Relaxed structures: Cm ScAl3N4(010) [wurtzite (11-20)] on P63mc ZnO(11-20)

1 cell of ScAl3N4(010) on 2 of ZnO(11-20), with [001] along [1-100]; the film is strained by +2.9% and +0.1% in the plane and −0.9% along its normal. The learned potential PET-MAD placed the film on the substrate, for up to three pairs of terminations. DFT then relaxed up to 6 Å on each side of the interface, with the rest of the substrate held and the rest of the film rigid, and the same atoms of each slab alone.

The strained slab of Cm ScAl3N4(010) [wurtzite (11-20)] alone (36 Al, 48 N and 12 Sc atoms), relaxed in r2SCAN+rVV10:
96
Lattice="0 5.5981 0 -10.4037 0 0 0 0 32" pbc="T T F"
Sc -7.629 4.619 7.064
N -1.694 0.843 7.163
N -7.01 0.904 7.381
N -9.55 4.718 7.483
N -4.379 4.78 7.464
Al -2.572 4.913 7.519
Al -10.351 0.72 7.594
Al -5.24 0.768 7.666
Sc -2.441 1.933 8.713
N -6.959 3.624 8.726
Al -7.683 1.884 8.821
N -9.675 1.914 8.894
N -4.537 1.914 8.934
Al -5.078 3.736 8.877
Al -10.286 3.764 8.888
N -1.811 3.887 8.868
Sc -7.683 4.697 10.336
N -1.788 0.893 10.38
Al -10.29 0.95 10.496
Al -5.156 0.998 10.522
N -7.078 1.083 10.465
N -9.78 4.698 10.496
N -4.497 4.734 10.482
Al -2.494 4.745 10.461
N -9.708 1.943 12.043
Al -7.713 1.949 12.027
Sc -2.487 1.912 12.003
N -7.008 3.696 11.994
Al -10.366 3.801 12.049
Al -5.109 3.779 12.048
N -1.888 3.891 12.038
N -4.585 1.926 12.065
N -1.78 0.885 13.619
Al -10.301 0.977 13.618
Al -5.182 1.011 13.618
N -7.109 1.093 13.619
N -9.811 4.714 13.618
Sc -7.707 4.713 13.619
N -4.504 4.75 13.617
Al -2.506 4.756 13.619
N -4.609 1.915 15.206
Sc -2.506 1.914 15.206
N -9.706 1.951 15.204
Al -7.708 1.957 15.206
N -6.982 3.684 15.206
Al -10.383 3.81 15.206
Al -5.099 3.776 15.205
N -1.908 3.891 15.206
N -1.78 0.885 16.793
Al -10.301 0.977 16.792
Al -5.182 1.011 16.793
N -7.109 1.093 16.794
N -9.811 4.714 16.793
Sc -7.707 4.713 16.793
N -4.504 4.75 16.792
Al -2.506 4.756 16.793
N -4.609 1.915 18.38
Sc -2.506 1.914 18.38
N -9.706 1.951 18.379
Al -7.708 1.957 18.381
N -6.982 3.684 18.381
Al -10.383 3.81 18.38
Al -5.099 3.776 18.379
N -1.908 3.891 18.381
N -1.78 0.885 19.968
Al -10.301 0.977 19.966
Al -5.182 1.011 19.967
N -7.109 1.093 19.968
N -9.811 4.714 19.967
Sc -7.707 4.713 19.968
N -4.504 4.75 19.966
Al -2.506 4.756 19.968
N -9.704 1.936 21.529
N -4.588 1.905 21.511
Al -7.697 1.956 21.536
Al -10.373 3.794 21.496
Al -5.097 3.759 21.505
N -1.894 3.88 21.542
Sc -2.49 1.889 21.616
N -6.995 3.702 21.604
Al -10.296 0.943 23.127
Al -5.095 0.975 23.126
N -7.024 1.105 23.133
N -9.759 4.72 23.078
N -4.489 4.718 23.117
Al -2.49 4.688 23.18
N -1.777 0.842 23.259
Sc -7.657 4.74 23.269
Al -5.17 3.524 24.419
Al -0.048 3.58 24.351
N -4.374 1.922 24.542
N -9.602 1.986 24.544
Al -7.792 2.132 24.468
N -1.818 3.733 24.641
N -6.921 3.661 24.818
Sc -2.438 1.845 24.926
